Relaxed point defects in CuAlS2 (I-42d)

Each is one defect in a periodic cell, named by the atoms that it adds and removes. Nearby atoms may have rearranged, and its site needn't be the most stable one. Unless it was free, the lattice is the bulk crystal's, which may come from another functional.

Cu in place of one Al atom (Al11Cu13S24, charge -2), relaxed in r2SCAN+rVV10:
48
Lattice="2.6379 -7.9136 -5.2257 2.6379 7.9136 -5.2257 7.9136 -2.6379 5.2257" pbc="T T T"
Cu 5.312 -2.652 -7.849
Al 7.868 -0.061 -7.815
Cu 5.247 2.637 -7.843
S 6.587 -1.305 -6.561
S 3.96 1.3 -6.552
S 3.952 -3.997 -6.535
Cu 7.887 -2.618 -5.265
Cu 2.654 2.599 -5.252
Al 5.289 -5.272 -5.231
Cu 2.66 -2.625 -5.191
Cu 13.169 -2.633 -5.194
Cu 5.276 -0.002 -5.222
Al 10.507 0.003 -5.221
Cu 7.902 2.624 -5.169
Al 5.284 5.237 -5.226
S 4.004 -6.588 -3.927
S 11.821 -3.961 -3.898
S 6.551 -3.946 -3.918
S 3.966 -1.318 -3.902
S 9.245 -1.333 -3.933
S 6.593 1.299 -3.901
S 4.008 3.921 -3.927
Al 5.349 2.595 -2.66
Cu 7.905 -5.265 -2.609
Al 5.212 -2.606 -2.65
Al 10.584 -2.57 -2.583
Cu 2.639 -0.037 -2.592
Cu 7.926 0.019 -2.602
Al 10.551 2.632 -2.605
Cu 7.908 5.274 -2.617
S 9.221 -9.188 -1.301
S 6.579 -6.636 -1.324
S 3.969 -3.944 -1.305
S 9.245 -3.916 -1.318
S 1.302 -1.37 -1.272
S 6.601 -1.375 -1.313
S 3.964 1.369 -1.32
S 9.244 1.365 -1.279
S 6.595 3.924 -1.296
Al 7.932 -2.638 -0.013
Cu 5.283 0.001 -0.023
Al 7.918 2.657 -0.001
S 9.169 -6.588 1.286
S 6.651 -3.946 1.308
S 3.928 -1.32 1.282
S 9.199 -1.321 1.319
S 6.63 1.321 1.301
Al 7.913 -0.001 2.613

Cu in place of one Al atom (Al11Cu13S24, charge -1, atomic moments summing to 0.9 μB), relaxed in r2SCAN+rVV10:
48
Lattice="2.6379 -7.9136 -5.2257 2.6379 7.9136 -5.2257 7.9136 -2.6379 5.2257" pbc="T T T"
Cu 5.261 0.007 -10.425
Cu 5.315 -2.659 -7.857
Al 7.89 -0.029 -7.834
Cu 5.237 2.636 -7.844
S 6.577 -1.288 -6.585
S 3.979 1.275 -6.56
S 3.953 -3.991 -6.533
Cu 7.866 -2.601 -5.276
Cu 2.671 2.59 -5.273
Al 5.289 -5.267 -5.231
Cu 2.655 -2.627 -5.19
Cu 5.29 -0.006 -5.216
Al 10.523 0.001 -5.228
Cu 7.898 2.63 -5.18
Al 5.286 5.246 -5.224
S 3.998 -6.581 -3.928
S 11.831 -3.966 -3.907
S 6.548 -3.936 -3.915
S 3.958 -1.314 -3.9
S 9.247 -1.329 -3.93
S 6.595 1.315 -3.896
S 4.008 3.915 -3.928
Cu 7.902 -5.263 -2.617
Al 5.217 -2.602 -2.635
Al 10.57 -2.608 -2.595
Cu 2.634 -0.034 -2.59
Cu 7.919 0.02 -2.606
Al 5.332 2.596 -2.631
Al 10.557 2.635 -2.602
S 9.226 -9.195 -1.303
S 6.585 -6.628 -1.317
S 3.964 -3.944 -1.305
S 9.238 -3.925 -1.312
S 1.303 -1.368 -1.269
S 6.602 -1.368 -1.308
S 3.959 1.36 -1.312
S 9.241 1.353 -1.282
S 6.591 3.936 -1.291
Al 7.928 -2.641 -0.005
Cu 5.28 -0.004 -0.016
Al 7.908 2.648 0.01
S 9.177 -6.592 1.294
S 6.648 -3.955 1.31
S 3.929 -1.324 1.293
S 9.206 -1.32 1.315
S 6.625 1.314 1.305
Cu 5.276 -2.644 2.608
Al 7.915 -0.001 2.616

Al in place of one S atom (Al13Cu12S23, charge +3), relaxed in r2SCAN+rVV10:
48
Lattice="2.6379 -7.9136 -5.2257 2.6379 7.9136 -5.2257 7.9136 -2.6379 5.2257" pbc="T T T"
Cu 5.297 -2.695 -7.827
Al 8.039 -0.138 -7.7
Cu 4.952 2.89 -7.575
S 3.998 1.19 -6.57
S 3.937 -3.973 -6.521
S 6.594 -1.35 -6.52
Al 5.437 -5.141 -5.375
Cu 2.663 -2.572 -5.254
Cu 2.735 2.629 -5.314
Cu 7.935 -2.689 -5.208
Al 5.334 -0.031 -5.167
Al 10.516 0.043 -5.208
Al 5.287 5.282 -5.186
Al 3.342 -6.601 -3.881
S 6.572 -3.962 -3.88
S 11.849 -4.02 -3.877
S 3.985 -1.307 -3.914
S 9.267 -1.32 -3.939
S 6.615 1.317 -3.927
S 4.008 3.935 -3.923
Cu 7.937 -5.296 -2.642
Al 10.495 -2.676 -2.64
Al 5.273 -2.6 -2.605
Cu 2.652 0.034 -2.622
Cu 7.941 0 -2.607
Al 5.327 2.625 -2.633
S 9.263 -9.111 -1.306
S 6.597 -6.585 -1.31
S 3.965 -3.923 -1.294
S 9.221 -3.943 -1.323
S 1.357 -1.31 -1.292
S 6.613 -1.337 -1.319
S 4 1.329 -1.318
S 9.286 1.345 -1.339
S 6.626 3.925 -1.309
Cu 10.228 5.049 -0.244
Cu 5.295 -5.254 0.018
Al 7.937 -2.613 -0.026
Cu 5.317 -0.009 -0.003
Al 7.923 2.581 -0.043
S 9.275 -1.306 1.249
S 9.225 -6.531 1.259
S 6.644 -3.92 1.291
S 3.98 -1.312 1.312
S 6.642 1.313 1.298
Al 7.991 0.012 2.528
Al 7.915 -5.219 2.613
Cu 5.342 -2.623 2.655

Al in place of one S atom (Al13Cu12S23, charge -1), loosely relaxed in r2SCAN+rVV10:
48
Lattice="2.6379 -7.9136 -5.2257 2.6379 7.9136 -5.2257 7.9136 -2.6379 5.2257" pbc="T T T"
Cu 5.397 -2.544 -7.874
Al 7.882 0.097 -7.767
Cu 4.891 2.746 -7.618
S 4.027 -3.905 -6.661
S 6.7 -1.379 -6.422
S 3.915 1.172 -6.386
Cu 2.732 -2.647 -5.274
Al 5.251 -5.288 -5.233
Al 5.363 -0.091 -5.189
Cu 2.635 2.666 -5.204
Cu 8.043 -2.67 -5.133
S 4.03 3.971 -3.961
Al 3.628 -6.568 -3.899
S 6.645 -3.969 -3.924
S 11.799 -4.036 -3.942
S 4.02 -1.35 -3.882
S 9.373 -1.314 -3.883
S 6.611 1.307 -3.927
Al 5.305 2.636 -2.653
Cu 7.927 -5.31 -2.582
Al 5.325 -2.71 -2.644
Al 10.602 -2.685 -2.608
Cu 2.653 0 -2.607
Cu 7.944 -0.029 -2.617
S 9.155 -9.149 -1.473
S 3.936 -3.972 -1.352
S 4 1.378 -1.37
S 9.253 -3.939 -1.303
S 6.602 -1.378 -1.326
S 1.278 -1.276 -1.265
S 9.254 1.356 -1.329
S 6.623 3.916 -1.34
S 6.692 -6.65 -1.212
Cu 5.253 -0.018 -0.053
Cu 10.244 5.266 -0.12
Al 8.032 -7.921 0.042
Cu 5.294 -5.285 -0.036
Al 2.655 -2.602 -0.03
Al 7.939 -2.632 -0.021
Al 7.879 2.595 -0.025
S 9.214 -6.47 1.319
S 6.618 -3.93 1.268
S 3.886 -1.28 1.273
S 9.206 -1.316 1.302
S 6.598 1.29 1.263
Cu 5.206 -2.639 2.507
Al 7.895 -5.195 2.622
Al 7.947 0.056 2.588

Al in place of one S atom (Al13Cu12S23, charge -3), loosely relaxed in r2SCAN+rVV10:
48
Lattice="2.6379 -7.9136 -5.2257 2.6379 7.9136 -5.2257 7.9136 -2.6379 5.2257" pbc="T T T"
Al 5.705 1.386 -8.428
Cu 5.311 -2.654 -7.832
S 4.024 -4.086 -6.6
S 6.747 -1.431 -6.515
S 3.906 1.167 -6.422
Cu 2.75 -2.686 -5.319
Al 5.397 -0.132 -5.316
Cu 2.943 -7.643 -5.236
Cu 7.982 -2.782 -5.165
Cu 2.636 2.649 -5.2
Al 4.805 -5.699 -4.806
S 6.629 -4.105 -3.954
S 11.845 -4.072 -4.007
S 6.603 1.258 -3.97
S 4.044 3.938 -3.959
S 4.09 -1.401 -3.937
S 9.371 -1.404 -3.938
Cu 3.273 -4.243 -3.352
Al 5.143 -7.67 -2.747
Al 5.41 -2.779 -2.677
Al 10.659 -2.728 -2.658
Cu 7.98 -0.065 -2.682
Cu 7.846 5.301 -2.652
Cu 7.927 -5.362 -2.581
Cu 2.74 -0.046 -2.647
Al 5.261 2.534 -2.642
Al 10.482 2.714 -2.601
S 9.25 -9.247 -1.406
S 6.655 -1.391 -1.358
S 6.63 3.834 -1.373
S 9.278 -3.972 -1.344
S 1.317 -1.336 -1.335
S 9.24 1.318 -1.333
S 3.945 1.354 -1.339
S 6.666 -6.72 -1.246
S 4.02 -3.81 -1.206
Al 7.956 -2.67 -0.051
Cu 5.218 -0.066 -0.106
Al 8.024 -7.982 -0.007
Cu 5.328 -5.327 -0.04
Al 2.652 -2.553 0.024
Al 7.866 2.547 -0.004
S 9.064 -6.428 1.258
S 6.595 -3.905 1.27
S 9.218 -1.374 1.282
S 3.882 -1.26 1.335
S 6.594 1.21 1.255
Al 7.947 -0.009 2.586

Al in place of one S atom (Al13Cu12S23, charge -2, atomic moments summing to 0.4 μB), loosely relaxed in r2SCAN+rVV10:
48
Lattice="2.6379 -7.9136 -5.2257 2.6379 7.9136 -5.2257 7.9136 -2.6379 5.2257" pbc="T T T"
Cu 5.361 -2.642 -7.861
S 4.006 -4.002 -6.632
S 4.072 1.191 -6.57
S 6.704 -1.434 -6.451
Cu 2.736 -2.665 -5.261
Cu 12.985 -2.645 -5.282
Al 5.353 -0.113 -5.258
Cu 2.723 2.552 -5.293
Cu 8.053 -2.741 -5.177
Cu 7.932 2.563 -5.247
Al 5.029 -5.299 -4.917
S 11.791 -4.128 -3.974
S 4.017 3.909 -3.969
S 6.701 -4.005 -3.896
S 4.044 -1.357 -3.88
S 9.384 -1.384 -3.918
S 6.574 1.261 -3.923
Al 3.347 -6.62 -3.624
Cu 3.299 -4.303 -3.326
Cu 7.974 -0.065 -2.66
Cu 7.799 5.236 -2.742
Al 5.208 -7.791 -2.575
Al 5.376 -2.728 -2.63
Al 10.665 -2.716 -2.64
Cu 2.688 -0.008 -2.574
Al 5.23 2.552 -2.614
Al 10.495 2.696 -2.596
Cu 7.949 -5.365 -2.546
S 9.175 -9.245 -1.509
S 6.626 3.832 -1.372
S 9.289 -3.945 -1.316
S 6.64 -1.368 -1.319
S 1.267 -1.316 -1.298
S 9.258 1.299 -1.327
S 3.89 1.408 -1.256
S 6.691 -6.71 -1.201
S 3.999 -3.843 -1.216
Cu 5.208 -0.039 -0.081
Al 8.071 -8.012 0.01
Al 7.957 -2.658 -0.028
Al 2.612 -2.574 0.019
Al 7.857 2.514 -0.029
S 9.111 -6.477 1.294
S 6.609 -3.94 1.258
S 9.252 -1.354 1.27
S 3.854 -1.267 1.308
S 6.586 1.217 1.272
Al 7.958 -0.019 2.574

Al in place of one S atom (Al13Cu12S23, charge -4, atomic moments summing to 0.4 μB), loosely relaxed in r2SCAN+rVV10:
48
Lattice="2.6379 -7.9136 -5.2257 2.6379 7.9136 -5.2257 7.9136 -2.6379 5.2257" pbc="T T T"
Al 5.462 1.228 -8.864
Cu 5.29 -2.603 -7.81
S 4.017 -4.023 -6.581
S 6.676 -1.354 -6.486
S 3.946 1.234 -6.306
Cu 2.72 -2.627 -5.296
Cu 7.871 -2.792 -5.193
Al 5.341 -0.108 -5.223
Al 5.322 5.283 -5.167
Cu 2.625 2.667 -5.144
Al 10.849 -0.313 -5.009
Al 4.791 -5.584 -4.777
S 11.832 -4.124 -4.027
S 6.6 -4.131 -3.901
S 4.061 -1.391 -3.863
S 9.182 -1.407 -3.922
S 6.608 1.291 -3.946
S 4.024 3.954 -3.897
Cu 3.202 -4.39 -3.252
Al 10.885 -2.434 -2.859
Al 5.065 -7.568 -2.744
Al 5.355 -2.805 -2.643
Cu 7.88 -0.064 -2.618
Cu 2.675 0.028 -2.581
Al 5.266 2.548 -2.623
Al 10.435 2.665 -2.625
Cu 7.932 -5.333 -2.442
S 9.39 -3.853 -1.423
S 1.382 -1.506 -1.395
S 6.61 3.86 -1.353
S 6.603 -1.431 -1.306
S 9.205 1.295 -1.321
S 3.964 1.378 -1.303
S 6.765 -6.877 -1.202
S 4.032 -3.918 -1.181
Cu 0.857 0.468 -0.538
Cu 5.441 -5.426 -0.084
Al 8.005 -2.715 -0.086
Cu 5.206 -0.07 -0.057
Al 7.841 2.543 0.008
S 9.073 -6.388 1.247
S 6.597 -3.919 1.253
S 9.187 -1.358 1.291
S 3.813 -1.243 1.341
S 6.572 1.23 1.283
Cu 5.166 -2.618 2.52
Al 7.941 0.018 2.61
S 6.65 -1.401 3.739

Al in place of one Cu atom (Al13Cu11S24, charge +2), loosely relaxed in r2SCAN+rVV10:
48
Lattice="2.6379 -7.9136 -5.2257 2.6379 7.9136 -5.2257 7.9136 -2.6379 5.2257" pbc="T T T"
Cu 5.248 2.636 -7.855
Cu 5.299 -2.631 -7.848
Al 7.939 -0.062 -7.79
S 3.954 -3.962 -6.54
S 6.574 -1.295 -6.52
S 3.966 1.293 -6.537
Al 5.315 -5.23 -5.282
Cu 7.881 -2.66 -5.213
Cu 2.643 -2.613 -5.223
Al 5.263 0.004 -5.205
Al 10.506 0.039 -5.183
Cu 2.646 2.626 -5.222
Al 5.325 5.225 -5.175
S 3.973 -6.621 -3.947
S 6.542 -3.968 -3.901
S 11.844 -3.932 -3.943
S 3.962 -1.306 -3.905
S 9.243 -1.328 -3.938
S 6.569 1.322 -3.928
S 3.978 3.95 -3.921
Al 10.492 2.61 -2.661
Cu 7.915 -5.268 -2.618
Al 5.265 -2.62 -2.614
Al 10.508 -2.58 -2.571
Cu 2.629 0.019 -2.588
Cu 7.906 0 -2.62
Al 5.278 2.624 -2.626
Cu 7.92 5.245 -2.6
S 9.261 -9.202 -1.298
S 6.598 -6.625 -1.325
S 3.938 -3.931 -1.335
S 9.236 -3.933 -1.321
S 1.297 -1.345 -1.282
S 6.592 -1.345 -1.311
S 3.967 1.345 -1.3
S 9.241 1.332 -1.31
S 6.577 3.929 -1.306
Al 7.875 2.597 -0.064
Cu 5.263 -5.272 -0.01
Al 7.91 -2.638 -0.028
Cu 5.294 0.003 0.007
Al 10.545 5.273 -0.004
S 9.206 -6.577 1.297
S 6.615 -3.951 1.286
S 3.949 -1.321 1.317
S 9.212 -1.338 1.294
S 6.631 1.328 1.313
Al 7.981 0.036 2.55

Al in place of one Cu atom (Al13Cu11S24, charge +1, atomic moments summing to 0.4 μB), loosely relaxed in r2SCAN+rVV10:
48
Lattice="2.6379 -7.9136 -5.2257 2.6379 7.9136 -5.2257 7.9136 -2.6379 5.2257" pbc="T T T"
Al 7.892 -0.039 -7.871
Cu 5.33 -2.647 -7.809
S 3.945 -3.956 -6.53
S 6.605 -1.278 -6.516
S 3.977 1.315 -6.516
Al 5.236 -5.291 -5.265
Cu 7.88 -2.662 -5.198
Al 5.285 0.013 -5.213
Al 10.477 0.106 -5.166
Cu 2.651 2.614 -5.173
Cu 7.918 2.624 -5.222
Al 5.417 5.18 -5.172
S 3.86 -6.738 -4.074
S 6.513 -3.998 -3.932
S 3.987 -1.321 -3.943
S 9.247 -1.32 -3.929
S 6.574 1.323 -3.901
S 4.013 3.955 -3.909
S 11.83 -3.945 -3.819
Cu 2.614 -5.31 -2.707
Cu 2.708 0.059 -2.653
Cu 7.912 -5.265 -2.629
Al 5.266 -2.644 -2.629
Cu 7.913 -0.007 -2.597
Al 5.294 2.638 -2.593
Al 10.509 -2.563 -2.54
Al 10.488 2.732 -2.511
S 6.557 -6.619 -1.363
S 3.969 -3.998 -1.365
S 9.205 -9.068 -1.295
S 9.212 -3.915 -1.308
S 1.54 -1.399 -1.31
S 6.572 -1.355 -1.313
S 9.253 1.312 -1.278
S 3.971 1.361 -1.29
S 6.592 3.954 -1.295
Al 10.359 5.013 -0.284
Al 7.957 2.674 -0.059
Cu 10.512 -5.269 0.019
Al 7.887 -2.634 -0.009
Cu 5.294 0.014 0.014
S 6.611 -3.948 1.292
S 3.977 -1.325 1.329
S 9.179 -1.328 1.326
S 6.644 1.377 1.272
S 9.141 -6.526 1.358
Al 7.937 0.082 2.556
Cu 5.34 -2.648 2.667

One Cu vacancy (Al24Cu23S48, charge -1), relaxed in r2SCAN+rVV10:
95
Lattice="-7.9136 -7.9136 -5.2257 7.9136 -7.9136 -5.2257 5.2757 -5.2757 10.4513" pbc="T T T"
S 1.332 -14.551 -9.19
Cu 0.026 -13.224 -7.869
S 1.328 -17.113 -6.54
S -3.954 -11.838 -6.525
S 1.315 -11.842 -6.542
Al -5.301 -10.522 -5.259
Cu 2.639 -18.459 -5.223
Al 0.004 -15.827 -5.249
Cu 2.638 -13.191 -5.232
Al 0.003 -10.556 -5.236
Al 5.303 -10.526 -5.2
Cu -2.646 -7.915 -5.226
Cu 2.646 -7.911 -5.225
S 6.584 -9.194 -3.967
S 3.998 -17.147 -3.914
S 1.282 -14.512 -3.922
S -1.281 -11.871 -3.919
S 3.991 -11.875 -3.927
S -3.994 -9.24 -3.918
S 1.282 -9.233 -3.924
S -1.283 -6.597 -3.924
S 3.998 -6.589 -3.917
Al 5.302 -7.944 -2.652
Cu 2.638 -15.83 -2.611
Al 0.001 -13.193 -2.613
Al 5.277 -13.182 -2.615
Cu -2.638 -10.551 -2.614
Cu 2.641 -10.555 -2.615
Cu 7.892 -10.521 -2.646
Al -5.296 -7.886 -2.648
Al 0.002 -7.912 -2.613
Cu -2.637 -5.274 -2.613
Cu 2.643 -5.276 -2.613
S 3.999 -19.773 -1.257
S -1.32 -14.472 -1.303
S 3.958 -14.47 -1.305
S 1.319 -11.905 -1.305
S 6.602 -11.9 -1.313
S -1.317 -9.196 -1.306
S 3.96 -9.197 -1.312
S -3.956 -6.632 -1.312
S 1.316 -6.625 -1.304
S 6.588 -6.633 -1.314
S -1.326 -3.919 -1.31
Cu 5.277 -15.832 0.003
Al 2.635 -13.193 0.005
Al 7.918 -13.183 0
Cu -0.001 -10.55 0.007
Cu 5.28 -10.549 -0.002
Al -2.645 -7.913 0
Al 2.646 -7.911 -0.01
Cu -0.004 -5.264 0.003
Cu 5.281 -5.281 -0.002
S 3.92 -17.152 1.306
S 1.35 -14.501 1.317
S 6.638 -14.51 1.306
S -1.359 -11.858 1.311
S 3.922 -11.867 1.306
S 9.206 -11.874 1.312
S 1.361 -9.227 1.303
S 6.64 -9.232 1.303
S -1.354 -6.595 1.305
S 3.924 -6.595 1.309
S 1.36 -3.951 1.306
Al 2.634 -15.84 2.607
Al 7.928 -15.832 2.617
Cu -0.035 -13.207 2.637
Cu 5.278 -13.192 2.611
Cu 10.587 -13.162 2.644
Al 2.631 -10.554 2.62
Al 7.925 -10.549 2.615
Cu 0.002 -7.914 2.614
Cu 5.281 -7.917 2.612
Al 2.64 -5.264 2.61
Al -2.667 -10.572 2.654
S 3.954 -14.545 3.915
S 9.24 -14.543 3.918
S 1.312 -11.834 3.917
S 6.594 -11.833 3.919
S -1.311 -9.266 3.918
S 3.958 -9.267 3.917
S 9.228 -9.262 3.927
S 1.323 -6.557 3.917
S 3.963 -3.991 3.925
Al 10.578 -10.577 5.196
Al 5.28 -10.545 5.231
Cu 2.641 -7.909 5.23
Cu 7.911 -7.91 5.236
Al 5.276 -5.275 5.245
Al -0.028 -10.577 5.255
S 1.286 -9.233 6.524
S 6.557 -9.231 6.539
S 3.995 -6.601 6.539
Al 5.305 -7.889 7.877
S 6.554 -6.602 9.188
